Relaxed point defects in Sb8Se9S3 (P-1)

Each is one defect in a periodic cell, named by the atoms that it adds and removes. Nearby atoms may have rearranged, and its site needn't be the most stable one. Unless it was free, the lattice is the bulk crystal's, which may come from another functional.

One interstitial Br atom (BrS12Sb32Se36, charge -1), relaxed in r2SCAN+rVV10:
81
Lattice="3.9864 -0.0752 11.9269 7.8904 11.5431 -0.0121 -7.9058 11.5371 0.0012" pbc="T T T"
Sb -4.999 9.524 0.25
Sb -1.047 21.088 0.232
Sb -0.915 9.612 0.304
Sb 2.915 9.642 0.333
S 2.971 4.701 0.438
Se -0.956 4.282 0.621
Se -1 15.885 0.62
S 2.94 16.018 0.556
S -6.993 10.859 1.177
S 0.982 10.888 1.396
Se -2.879 11.001 1.412
Se 4.916 10.986 1.513
Br -5.043 13.396 1.541
Sb -3.061 17.733 1.598
Sb -3.003 6.174 1.654
Sb 1.032 6.242 1.669
Sb 0.945 17.822 1.703
Se -1.015 8.038 2.432
Se -1.023 19.628 2.432
Se 2.947 8.077 2.498
Se 2.961 19.648 2.47
Se 0.956 13.694 3.492
Se 4.905 13.743 3.517
Se 0.752 2.151 3.731
Se -2.831 13.755 3.695
Sb -1.04 11.834 4.326
Sb -4.963 12.034 4.308
Sb 2.917 11.953 4.255
Sb 6.788 11.846 4.392
Se -1.026 16.705 4.417
Se 2.922 16.652 4.418
Se 2.91 5.002 4.52
Se -1.02 5.13 4.468
Se 0.985 9.95 5.382
S -3.008 10.186 5.434
Se 0.969 21.556 5.375
S 4.865 10.021 5.542
Sb 0.933 15.355 5.619
Sb 4.882 15.321 5.66
Sb 0.904 3.781 5.818
Sb -2.954 15.38 5.797
Sb -1.033 7.674 6.263
Sb 2.96 7.822 6.332
Sb 6.887 7.831 6.273
Sb 2.966 19.319 6.277
S -0.95 12.792 6.6
S 6.775 12.823 6.642
Se 2.919 12.981 6.642
Se 2.941 1.548 6.7
Se 0.994 17.958 7.415
Se 0.935 6.415 7.505
Se 4.938 6.412 7.493
Se 4.883 17.904 7.513
Sb 0.909 11.054 7.745
Sb -2.925 11.154 7.688
Sb 4.895 11.104 7.766
Sb 8.866 11.089 7.769
Se -1.068 9.238 8.448
Se 2.91 9.237 8.545
Se 6.912 9.249 8.519
Se 2.954 20.842 8.454
Se 1.01 3.487 9.43
Se 5.056 3.536 9.407
Se 5 15.041 9.42
Se 1.007 15.066 9.385
Sb 3.066 5.222 10.149
Sb 7.046 5.544 10.114
Sb 2.972 16.748 10.114
Se -0.911 12.098 10.201
Sb 7.049 16.936 10.242
S 10.664 12.101 10.329
S 3.121 12.135 10.368
Se 6.919 12.11 10.367
Se 4.956 7.261 11.227
S 1.021 7.105 11.344
S 1.031 18.717 11.295
Se 4.978 18.852 11.275
Sb 4.865 1.712 11.446
Sb 4.908 13.439 11.528
Sb 1.09 13.266 11.571
Sb 8.928 13.398 11.569

One interstitial Br atom (BrS12Sb32Se36, charge +1), loosely relaxed in r2SCAN+rVV10:
81
Lattice="3.9864 -0.0752 11.9269 7.8904 11.5431 -0.0121 -7.9058 11.5371 0.0012" pbc="T T T"
Sb -4.923 9.588 0.331
Sb -0.919 9.596 0.299
Sb -1.014 21.053 0.285
Sb 2.948 9.548 0.383
S 3.027 4.942 0.505
S 2.952 15.995 0.646
Se -0.856 4.231 0.724
Se -1.067 15.931 0.77
Se -4.962 14.435 1.232
S -6.782 10.893 1.363
S 0.937 10.871 1.41
Se -2.977 10.988 1.548
Se 4.967 10.952 1.531
Sb -2.999 6.081 1.722
Sb 1.073 17.74 1.766
Sb 0.926 6.414 1.869
Sb -2.836 17.972 1.863
Se -1.074 8.093 2.521
Se 3.039 19.551 2.514
Se -0.854 19.702 2.568
Se 2.929 8.184 2.651
Se 0.978 13.59 3.504
Se 4.964 13.703 3.515
Se 0.914 2.007 3.619
Br -2.767 13.694 3.627
Sb 3.035 11.888 4.263
Sb -0.882 11.637 4.365
Sb -5.04 11.701 4.365
Sb 6.817 11.809 4.36
Se -0.98 16.661 4.439
Se -0.949 5.027 4.479
Se 2.991 5.007 4.467
Se 2.958 16.541 4.495
Se 1.049 9.896 5.39
Se 1.022 21.51 5.386
S -2.945 10.018 5.474
S 4.929 10.029 5.504
Sb 0.988 15.18 5.642
Sb 0.998 3.654 5.714
Sb 4.956 15.196 5.716
Sb -2.915 15.59 5.865
Sb -0.98 7.576 6.299
Sb 6.972 7.749 6.329
Sb 2.963 7.764 6.343
Sb 3.022 19.207 6.303
S -0.921 12.687 6.59
S 6.877 12.837 6.592
Se 2.957 12.969 6.633
Se 3.013 1.372 6.662
Se 1.023 6.309 7.508
Se 4.983 6.32 7.511
Se 4.941 17.829 7.55
Se 1.023 17.876 7.477
Sb -2.861 11.037 7.712
Sb 0.951 11.011 7.774
Sb 5.001 11.073 7.75
Sb 9.014 11.085 7.851
Se -0.968 9.155 8.475
Se 3.009 9.204 8.527
Se 6.938 9.216 8.529
Se 3.001 20.762 8.484
Se 5.109 3.438 9.502
Se 1.044 3.478 9.491
Se 1.042 14.962 9.483
Se 4.96 15.034 9.55
Sb -0.874 16.75 9.941
Sb 2.993 5.267 10.319
S 10.631 12.012 10.301
Sb 3.026 16.791 10.283
Sb 7.02 16.863 10.286
Se -0.828 11.981 10.355
S 3.195 12.001 10.373
Se 6.917 12.087 10.399
Se 4.983 18.757 11.335
S 1.106 6.973 11.382
Se 4.974 7.317 11.376
Sb 4.962 1.651 11.583
Sb 4.909 13.28 11.62
Sb 8.971 13.305 11.585
S 1.092 18.947 11.561
Sb 1.166 13.201 11.68

One interstitial Br atom (BrS12Sb32Se36, atomic moments summing to 0.7 μB), relaxed in r2SCAN+rVV10:
81
Lattice="3.9864 -0.0752 11.9269 7.8904 11.5431 -0.0121 -7.9058 11.5371 0.0012" pbc="T T T"
Sb -4.989 9.522 0.238
Sb -1.031 21.095 0.24
Sb -0.921 9.612 0.311
Sb 2.919 9.655 0.325
S 2.972 4.723 0.442
Se -0.944 4.255 0.626
Se -1.002 15.868 0.627
S 2.942 16.005 0.561
S -6.973 10.872 1.179
S 0.984 10.89 1.394
Se -2.889 10.999 1.42
Se 4.923 10.995 1.505
Sb -3.009 6.174 1.648
Br -5.029 13.448 1.564
Sb -3.059 17.745 1.596
Sb 1.037 6.258 1.673
Sb 0.961 17.827 1.693
Se -1.026 8.038 2.435
Se -1.006 19.635 2.434
Se 2.952 8.082 2.499
Se 2.966 19.646 2.472
Se 0.945 13.692 3.494
Se 4.905 13.753 3.51
Se 0.742 2.137 3.736
Se -2.853 13.734 3.677
Sb 2.925 11.97 4.24
Sb -1.032 11.82 4.338
Sb -4.978 11.995 4.343
Sb 6.774 11.846 4.388
Se -1.032 16.698 4.409
Se 2.919 16.651 4.422
Se 2.9 5.006 4.499
Se -1.025 5.133 4.465
Se 0.989 9.936 5.355
S -3.011 10.183 5.433
Se 0.948 21.552 5.389
S 4.854 10.01 5.526
Sb 0.932 15.351 5.623
Sb 4.88 15.329 5.666
Sb 0.901 3.794 5.811
Sb -2.966 15.404 5.781
Sb -1.036 7.665 6.26
Sb 2.951 7.822 6.33
Sb 6.887 7.813 6.266
Sb 2.974 19.309 6.288
S -0.953 12.799 6.599
S 6.771 12.807 6.648
Se 2.915 12.983 6.637
Se 2.923 1.528 6.719
Se 0.993 17.952 7.417
Se 0.934 6.411 7.504
Se 4.927 6.392 7.485
Se 4.886 17.895 7.519
Sb 0.909 11.051 7.719
Sb 4.891 11.105 7.737
Sb -2.928 11.15 7.692
Sb 8.845 11.084 7.778
Se -1.064 9.24 8.441
Se 2.906 9.238 8.54
Se 6.882 9.243 8.506
Se 2.952 20.847 8.463
Se 1.001 3.485 9.427
Se 5.069 3.546 9.435
Se 5.002 15.03 9.421
Se 1.001 15.066 9.389
Sb 7.055 5.57 10.123
Sb 2.972 16.733 10.122
Sb 3.05 5.217 10.164
Se -0.901 12.083 10.213
Sb 7.036 16.928 10.247
S 10.715 12.154 10.339
S 3.119 12.136 10.372
Se 6.93 12.114 10.36
Se 4.951 7.267 11.224
S 1.027 7.098 11.336
S 1.051 18.725 11.292
Se 4.973 18.856 11.266
Sb 4.898 1.71 11.454
Sb 4.916 13.437 11.536
Sb 1.111 13.27 11.559
Sb 8.931 13.417 11.577
